Relaxed structures from a DFT study of MoF6 adsorbed on Si-terminated tetragonal MoSi2(112) precovered with 19.4 Mo per nm²

They can include metastable forms and reference structures, such as a clean host or a free molecule. Learned potentials proposed many of the starting structures, and made any amorphous part.

A slab (F6Mo49Si60), relaxed in rev-vdW-DF2 with the first 48 atoms held:
115
Lattice="12.8556 0 0 -3.222 9.6417 0 0 0 27.5" pbc="T T F"
Si 3.178 3.18 6
Si 9.606 3.18 6
Si -0.039 6.394 6
Si 6.389 6.394 6
Si 3.172 9.608 6
Si 9.6 9.608 6
Si 5.609 2.397 6.673
Si 12.036 2.397 6.673
Si 2.392 5.611 6.673
Si 8.82 5.611 6.673
Si -0.825 8.825 6.673
Si 5.603 8.825 6.673
Mo 1.581 1.583 7.321
Mo 8.009 1.583 7.321
Mo 4.793 4.797 7.321
Mo 11.22 4.797 7.321
Mo 1.576 8.011 7.321
Mo 8.004 8.011 7.321
Si 3.982 0.769 7.968
Si 10.41 0.769 7.968
Si 0.765 3.983 7.968
Si 7.193 3.983 7.968
Si 3.977 7.197 7.968
Si 10.404 7.197 7.968
Si 3.196 3.199 8.641
Si 9.624 3.199 8.641
Si -0.02 6.413 8.641
Si 6.407 6.413 8.641
Si 3.191 9.627 8.641
Si 9.619 9.627 8.641
Mo 5.597 2.385 9.289
Mo 12.024 2.385 9.289
Mo 2.38 5.599 9.289
Mo 8.808 5.599 9.289
Mo -0.836 8.813 9.289
Mo 5.591 8.813 9.289
Si 1.57 1.571 9.937
Si 7.997 1.571 9.937
Si 4.781 4.785 9.937
Si 11.209 4.785 9.937
Si 1.564 7.999 9.937
Si 7.992 7.999 9.937
Si 4 0.787 10.609
Si 10.428 0.787 10.609
Si 0.784 4.001 10.609
Si 7.212 4.001 10.609
Si 3.995 7.215 10.609
Si 10.423 7.215 10.609
Mo 3.192 3.189 11.267
Mo 9.606 3.174 11.258
Mo -0.029 6.414 11.293
Mo 6.396 6.405 11.271
Mo 3.179 9.615 11.277
Mo 9.614 9.624 11.275
Si 5.595 2.385 11.911
Si 12.01 2.378 11.916
Si 2.379 5.601 11.936
Si 8.81 5.584 11.909
Si -0.847 8.811 11.944
Si 5.587 8.804 11.936
Si 1.582 1.617 12.561
Si 8.024 1.575 12.581
Si 4.797 4.8 12.559
Si 11.211 4.792 12.555
Si 1.588 8.031 12.553
Si 8.028 8.014 12.563
Mo 10.432 0.766 13.238
Mo 0.767 4.03 13.188
Mo 7.227 3.996 13.209
Mo 10.409 7.188 13.177
Mo 3.988 0.803 13.261
Mo 4.008 7.21 13.254
Si 0.001 0.03 13.94
Si 6.439 6.423 13.903
Si 3.217 9.636 13.91
Si 9.568 3.116 13.957
Si 3.195 3.222 13.97
Si -0.042 6.413 14.012
Si 5.653 2.357 14.567
Si 12.029 2.424 14.55
Si 8.835 5.63 14.599
Si 2.437 5.687 14.674
Si 5.618 8.752 14.745
Si -0.76 9.009 14.741
Mo 1.533 1.748 15.15
Mo 11.148 4.724 15.143
Mo 4.929 4.807 15.123
Mo 8.161 8.048 15.148
Mo 1.649 8.121 15.123
Mo 7.998 1.54 15.212
Mo 0.747 4.202 15.948
Mo -2.075 7.198 15.902
Mo 10.571 0.782 16.03
Mo 7.289 4.018 16.002
Mo 3.876 1.096 16.15
Mo 4.068 7.08 16.225
Mo 6.604 6.72 16.543
Mo 3.136 3.93 16.612
Mo -2.688 9.542 16.646
Mo 9.693 3.38 16.674
Mo 3.154 9.499 16.703
Mo 5.647 2.438 17.083
Mo -0.674 2.462 17.241
Mo 1.781 6.326 17.208
Mo 9.052 5.894 17.256
Mo -0.013 8.253 17.267
Mo 5.489 9.335 17.291
Mo -0.746 5.672 17.642
F -2.994 9.349 18.673
Mo -1.99 7.598 18.961
F -0.454 2.371 19.097
F 9.053 6.581 19.156
F -0.294 8.739 19.249
F -1.155 5.816 19.638
F -2.212 7.917 20.826

A slab (F6Mo49Si60, net moment 1.3 μB), relaxed in rev-vdW-DF2 with the first 48 atoms held:
115
Lattice="12.8556 0 0 -3.222 9.6417 0 0 0 27.5" pbc="T T F"
Si 3.178 3.18 6
Si 9.606 3.18 6
Si -0.039 6.394 6
Si 6.389 6.394 6
Si 3.172 9.608 6
Si 9.6 9.608 6
Si 5.609 2.397 6.673
Si 12.036 2.397 6.673
Si 2.392 5.611 6.673
Si 8.82 5.611 6.673
Si -0.825 8.825 6.673
Si 5.603 8.825 6.673
Mo 1.581 1.583 7.321
Mo 8.009 1.583 7.321
Mo 4.793 4.797 7.321
Mo 11.22 4.797 7.321
Mo 1.576 8.011 7.321
Mo 8.004 8.011 7.321
Si 3.982 0.769 7.968
Si 10.41 0.769 7.968
Si 0.765 3.983 7.968
Si 7.193 3.983 7.968
Si 3.977 7.197 7.968
Si 10.404 7.197 7.968
Si 3.196 3.199 8.641
Si 9.624 3.199 8.641
Si -0.02 6.413 8.641
Si 6.407 6.413 8.641
Si 3.191 9.627 8.641
Si 9.619 9.627 8.641
Mo 5.597 2.385 9.289
Mo 12.024 2.385 9.289
Mo 2.38 5.599 9.289
Mo 8.808 5.599 9.289
Mo -0.836 8.813 9.289
Mo 5.591 8.813 9.289
Si 1.57 1.571 9.937
Si 7.997 1.571 9.937
Si 4.781 4.785 9.937
Si 11.209 4.785 9.937
Si 1.564 7.999 9.937
Si 7.992 7.999 9.937
Si 4 0.787 10.609
Si 10.428 0.787 10.609
Si 0.784 4.001 10.609
Si 7.212 4.001 10.609
Si 3.995 7.215 10.609
Si 10.423 7.215 10.609
Mo 3.186 3.188 11.27
Mo 9.611 3.186 11.272
Mo -0.026 6.407 11.284
Mo 6.391 6.399 11.263
Mo 3.186 9.604 11.282
Mo 9.606 9.627 11.272
Si 5.599 2.373 11.907
Si 12.015 2.391 11.932
Si 2.37 5.587 11.949
Si 8.799 5.602 11.912
Si -0.841 8.812 11.934
Si 5.582 8.801 11.917
Si 11.223 4.819 12.542
Si 8.007 8.017 12.53
Si 1.583 1.611 12.583
Si 8.027 1.566 12.581
Si 4.801 4.782 12.564
Si 1.595 8.034 12.588
Mo 4.001 0.793 13.203
Mo 10.43 0.79 13.223
Mo 0.775 4.017 13.24
Mo 7.231 3.99 13.189
Mo 10.407 7.239 13.213
Mo 3.99 7.182 13.252
Si 12.844 0.01 13.927
Si 3.192 3.212 13.935
Si 9.566 3.184 13.949
Si 6.382 6.382 13.934
Si -0.008 6.443 13.975
Si 3.202 9.595 13.986
Si 5.798 2.36 14.527
Si 8.79 5.668 14.624
Si 5.598 8.806 14.555
Si -0.836 8.88 14.644
Si 12.004 2.525 14.685
Si 2.397 5.645 14.728
Mo 11.162 4.937 15.078
Mo 8.022 8.078 15.094
Mo 8.084 1.5 15.236
Mo 1.502 1.72 15.215
Mo 4.957 4.673 15.161
Mo 1.574 8.149 15.217
Mo 3.941 1.328 15.912
Mo 10.544 0.742 16.018
Mo 7.484 3.882 16.038
Mo 0.774 4.214 16.142
Mo 4.211 7.013 16.055
Mo 10.357 7.303 16.104
Mo 10.165 3.143 16.613
Mo 7.056 6.279 16.576
Mo 0.209 0.044 16.67
Mo -0.138 6.582 16.714
Mo 3.12 4.183 16.791
Mo 3.052 9.518 16.881
Mo 5.699 8.719 17.055
Mo 5.817 2.367 17.219
Mo -0.313 9.042 17.222
Mo -0.342 2.274 17.373
Mo 9.444 5.389 17.375
Mo 2.254 6.57 17.555
F 4.385 9.154 18.59
F 0.317 8.966 19.061
F 5.772 2.131 19.217
F 2.427 7.481 19.445
Mo 2.414 9.602 19.523
F 7.001 0.273 20.774
F 4.42 0.606 20.8

A slab (F6Mo49Si60), relaxed in rev-vdW-DF2 with the first 48 atoms held:
115
Lattice="12.8556 0 0 -3.222 9.6417 0 0 0 27.5" pbc="T T F"
Si 3.178 3.18 6
Si 9.606 3.18 6
Si -0.039 6.394 6
Si 6.389 6.394 6
Si 3.172 9.608 6
Si 9.6 9.608 6
Si 5.609 2.397 6.673
Si 12.036 2.397 6.673
Si 2.392 5.611 6.673
Si 8.82 5.611 6.673
Si -0.825 8.825 6.673
Si 5.603 8.825 6.673
Mo 1.581 1.583 7.321
Mo 8.009 1.583 7.321
Mo 4.793 4.797 7.321
Mo 11.22 4.797 7.321
Mo 1.576 8.011 7.321
Mo 8.004 8.011 7.321
Si 3.982 0.769 7.968
Si 10.41 0.769 7.968
Si 0.765 3.983 7.968
Si 7.193 3.983 7.968
Si 3.977 7.197 7.968
Si 10.404 7.197 7.968
Si 3.196 3.199 8.641
Si 9.624 3.199 8.641
Si -0.02 6.413 8.641
Si 6.407 6.413 8.641
Si 3.191 9.627 8.641
Si 9.619 9.627 8.641
Mo 5.597 2.385 9.289
Mo 12.024 2.385 9.289
Mo 2.38 5.599 9.289
Mo 8.808 5.599 9.289
Mo -0.836 8.813 9.289
Mo 5.591 8.813 9.289
Si 1.57 1.571 9.937
Si 7.997 1.571 9.937
Si 4.781 4.785 9.937
Si 11.209 4.785 9.937
Si 1.564 7.999 9.937
Si 7.992 7.999 9.937
Si 4 0.787 10.609
Si 10.428 0.787 10.609
Si 0.784 4.001 10.609
Si 7.212 4.001 10.609
Si 3.995 7.215 10.609
Si 10.423 7.215 10.609
Mo 3.193 3.177 11.271
Mo 9.609 3.189 11.275
Mo -0.029 6.411 11.314
Mo 6.397 6.404 11.25
Mo 3.176 9.605 11.282
Mo 9.611 9.624 11.27
Si 5.604 2.37 11.896
Si 12.012 2.389 11.943
Si 2.376 5.581 11.939
Si 8.81 5.604 11.908
Si -0.841 8.815 11.939
Si 5.584 8.806 11.908
Si 4.813 4.78 12.547
Si 8.012 8.033 12.506
Si 1.568 1.611 12.602
Si 8.021 1.574 12.576
Si 11.214 4.809 12.587
Si 1.596 8.007 12.608
Mo 4.01 0.774 13.229
Mo 10.419 0.807 13.217
Mo 0.782 4.008 13.207
Mo 7.227 3.992 13.166
Mo 4.004 7.187 13.225
Mo 10.406 7.239 13.225
Si -0.002 0.029 13.937
Si 3.203 3.187 13.931
Si 6.396 6.424 13.905
Si 3.198 9.581 13.94
Si 9.582 3.161 13.966
Si -0.011 6.376 14.013
Si 5.76 2.391 14.513
Si 8.784 5.706 14.57
Si 5.57 8.792 14.562
Si 2.495 5.601 14.658
Si -0.714 8.848 14.717
Si 11.95 2.434 14.789
Mo 7.966 8.131 15.049
Mo 5.005 4.735 15.117
Mo 8.025 1.469 15.241
Mo 1.534 1.711 15.227
Mo 11.127 4.865 15.162
Mo 1.735 8.017 15.274
Mo 3.944 1.164 15.938
Mo 7.526 3.985 15.978
Mo 0.705 4.251 16.024
Mo 10.279 7.427 15.998
Mo 10.453 0.774 16.065
Mo 4.216 6.979 16.119
Mo 3.176 3.862 16.616
Mo 7.201 6.356 16.612
Mo 0.034 0.251 16.68
Mo -0.229 6.71 16.735
Mo 3.132 9.614 16.722
Mo 9.907 3.086 16.784
Mo 5.75 2.564 17.048
Mo 5.43 8.798 17.116
Mo -0.709 9.199 17.235
Mo 9.644 5.51 17.39
Mo -0.413 2.598 17.491
Mo 2.242 6.014 17.528
F 10.643 2.791 18.678
F -0.237 7.683 18.711
Mo 0.09 5.38 18.949
F 10.778 5.412 19.049
F 0.351 3.388 19.288
F 2.074 5.751 19.523
F -0.253 5.953 20.72

A slab (F6Mo49Si60, net moment 1.9 μB), relaxed in rev-vdW-DF2 with the first 48 atoms held:
115
Lattice="12.8556 0 0 -3.222 9.6417 0 0 0 27.5" pbc="T T F"
Si 3.178 3.18 6
Si 9.606 3.18 6
Si -0.039 6.394 6
Si 6.389 6.394 6
Si 3.172 9.608 6
Si 9.6 9.608 6
Si 5.609 2.397 6.673
Si 12.036 2.397 6.673
Si 2.392 5.611 6.673
Si 8.82 5.611 6.673
Si -0.825 8.825 6.673
Si 5.603 8.825 6.673
Mo 1.581 1.583 7.321
Mo 8.009 1.583 7.321
Mo 4.793 4.797 7.321
Mo 11.22 4.797 7.321
Mo 1.576 8.011 7.321
Mo 8.004 8.011 7.321
Si 3.982 0.769 7.968
Si 10.41 0.769 7.968
Si 0.765 3.983 7.968
Si 7.193 3.983 7.968
Si 3.977 7.197 7.968
Si 10.404 7.197 7.968
Si 3.196 3.199 8.641
Si 9.624 3.199 8.641
Si -0.02 6.413 8.641
Si 6.407 6.413 8.641
Si 3.191 9.627 8.641
Si 9.619 9.627 8.641
Mo 5.597 2.385 9.289
Mo 12.024 2.385 9.289
Mo 2.38 5.599 9.289
Mo 8.808 5.599 9.289
Mo -0.836 8.813 9.289
Mo 5.591 8.813 9.289
Si 1.57 1.571 9.937
Si 7.997 1.571 9.937
Si 4.781 4.785 9.937
Si 11.209 4.785 9.937
Si 1.564 7.999 9.937
Si 7.992 7.999 9.937
Si 4 0.787 10.609
Si 10.428 0.787 10.609
Si 0.784 4.001 10.609
Si 7.212 4.001 10.609
Si 3.995 7.215 10.609
Si 10.423 7.215 10.609
Mo 3.192 3.179 11.265
Mo 9.612 3.195 11.279
Mo -0.028 6.403 11.274
Mo 6.399 6.405 11.261
Mo 3.178 9.605 11.273
Mo 9.609 9.627 11.281
Si 5.602 2.365 11.905
Si 12.009 2.39 11.946
Si 2.379 5.576 11.926
Si 8.806 5.608 11.923
Si -0.84 8.809 11.939
Si 5.582 8.813 11.914
Si 4.824 4.777 12.535
Si 8.005 8.045 12.533
Si 1.587 1.614 12.593
Si 8.006 1.579 12.585
Si 11.21 4.819 12.595
Si 1.594 7.996 12.569
Mo 4.005 0.754 13.23
Mo 10.405 0.818 13.232
Mo 0.77 3.996 13.201
Mo 7.228 3.987 13.183
Mo 4.009 7.187 13.223
Mo 10.412 7.253 13.237
Si 3.247 3.16 13.916
Si -0.026 6.429 13.901
Si 6.394 6.432 13.908
Si 0.012 0.044 13.954
Si 9.579 3.197 13.995
Si 3.184 9.565 13.954
Si 5.663 2.348 14.528
Si 2.608 5.512 14.62
Si 8.799 5.774 14.636
Si 5.563 8.779 14.579
Si -0.81 2.537 14.713
Si -0.791 8.832 14.714
Mo 4.997 4.734 15.096
Mo 7.972 8.167 15.076
Mo 1.633 1.732 15.2
Mo 11.123 5.005 15.201
Mo 1.74 7.882 15.189
Mo 7.985 1.465 15.251
Mo 7.471 3.959 15.948
Mo 10.439 0.89 16.026
Mo 0.725 4.638 15.963
Mo 4.029 0.78 16.075
Mo 4.154 6.937 16.186
Mo -2.495 7.49 16.157
Mo 2.989 3.703 16.649
Mo 7.05 6.34 16.576
Mo -0.049 0.325 16.657
Mo 9.99 3.266 16.667
Mo 3.159 9.588 16.724
Mo -0.135 7.498 16.861
Mo 5.607 2.618 17.001
Mo 5.523 8.809 17.079
Mo -0.273 2.709 17.293
Mo 9.356 5.543 17.411
Mo 2.179 6.079 17.579
Mo 2.262 0.262 17.664
F 4.338 3.503 18.398
F 0.379 3.084 19.096
F 2.556 1.372 19.411
Mo 2.497 3.49 19.616
F 2.38 5.6 19.552
F 3.975 3.587 20.77
F 1.422 3.568 21.149

A slab (F6Mo49Si60), relaxed in rev-vdW-DF2 with the first 48 atoms held:
115
Lattice="12.8556 0 0 -3.222 9.6417 0 0 0 27.5" pbc="T T F"
Si 3.178 3.18 6
Si 9.606 3.18 6
Si -0.039 6.394 6
Si 6.389 6.394 6
Si 3.172 9.608 6
Si 9.6 9.608 6
Si 5.609 2.397 6.673
Si 12.036 2.397 6.673
Si 2.392 5.611 6.673
Si 8.82 5.611 6.673
Si -0.825 8.825 6.673
Si 5.603 8.825 6.673
Mo 1.581 1.583 7.321
Mo 8.009 1.583 7.321
Mo 4.793 4.797 7.321
Mo 11.22 4.797 7.321
Mo 1.576 8.011 7.321
Mo 8.004 8.011 7.321
Si 3.982 0.769 7.968
Si 10.41 0.769 7.968
Si 0.765 3.983 7.968
Si 7.193 3.983 7.968
Si 3.977 7.197 7.968
Si 10.404 7.197 7.968
Si 3.196 3.199 8.641
Si 9.624 3.199 8.641
Si -0.02 6.413 8.641
Si 6.407 6.413 8.641
Si 3.191 9.627 8.641
Si 9.619 9.627 8.641
Mo 5.597 2.385 9.289
Mo 12.024 2.385 9.289
Mo 2.38 5.599 9.289
Mo 8.808 5.599 9.289
Mo -0.836 8.813 9.289
Mo 5.591 8.813 9.289
Si 1.57 1.571 9.937
Si 7.997 1.571 9.937
Si 4.781 4.785 9.937
Si 11.209 4.785 9.937
Si 1.564 7.999 9.937
Si 7.992 7.999 9.937
Si 4 0.787 10.609
Si 10.428 0.787 10.609
Si 0.784 4.001 10.609
Si 7.212 4.001 10.609
Si 3.995 7.215 10.609
Si 10.423 7.215 10.609
Mo 3.195 3.189 11.267
Mo 9.607 3.176 11.261
Mo -0.028 6.412 11.3
Mo 6.398 6.405 11.265
Mo 3.175 9.611 11.27
Mo 9.614 9.625 11.297
Si 5.596 2.369 11.932
Si 12.016 2.391 11.906
Si 2.383 5.604 11.924
Si 8.799 5.58 11.934
Si 5.595 8.806 11.912
Si -0.846 8.809 11.958
Si 4.82 4.798 12.537
Si 1.588 1.615 12.57
Si 8.016 1.582 12.562
Si 11.198 4.809 12.565
Si 1.581 8.022 12.586
Si 8.029 8.005 12.582
Mo 10.441 0.782 13.234
Mo 0.764 4.026 13.161
Mo 7.223 3.982 13.217
Mo 4.015 7.21 13.236
Mo 10.407 7.195 13.19
Mo 3.992 0.793 13.278
Si 3.247 3.206 13.896
Si 9.58 3.166 13.942
Si 6.44 6.422 13.896
Si 3.225 9.595 13.895
Si 0.003 0.001 13.965
Si -0.064 6.437 13.986
Si -0.759 2.469 14.536
Si 2.522 5.653 14.633
Si 5.611 8.76 14.624
Si 5.625 2.317 14.722
Si 8.741 5.587 14.703
Si -0.714 8.953 14.766
Mo 4.94 4.791 15.086
Mo 8.057 1.535 15.157
Mo 1.625 1.765 15.161
Mo 11.123 4.758 15.171
Mo 8.085 8.035 15.192
Mo 1.721 8.06 15.199
Mo 10.581 0.818 15.909
Mo 0.69 4.403 15.89
Mo -2.188 7.241 15.913
Mo 7.231 3.932 16.121
Mo 3.935 0.942 16.201
Mo 4.069 7.122 16.186
Mo 3.022 3.804 16.534
Mo 0.491 0.02 16.631
Mo 6.354 0.25 16.566
Mo 6.709 6.38 16.59
Mo 9.686 3.338 16.709
Mo -0.716 2.543 17.047
Mo 5.529 8.899 17.101
Mo 5.169 2.889 17.248
Mo 1.754 6.328 17.267
Mo -0.136 8.212 17.333
Mo 9.126 5.792 17.387
Mo -0.791 5.87 17.714
F 0.614 0.348 18.644
F 8.577 8.271 18.651
Mo -2.412 7.855 18.979
F -0.567 8.733 19.268
F 9.269 6.085 19.357
F -1.217 6.288 19.678
F -2.676 8.243 20.833
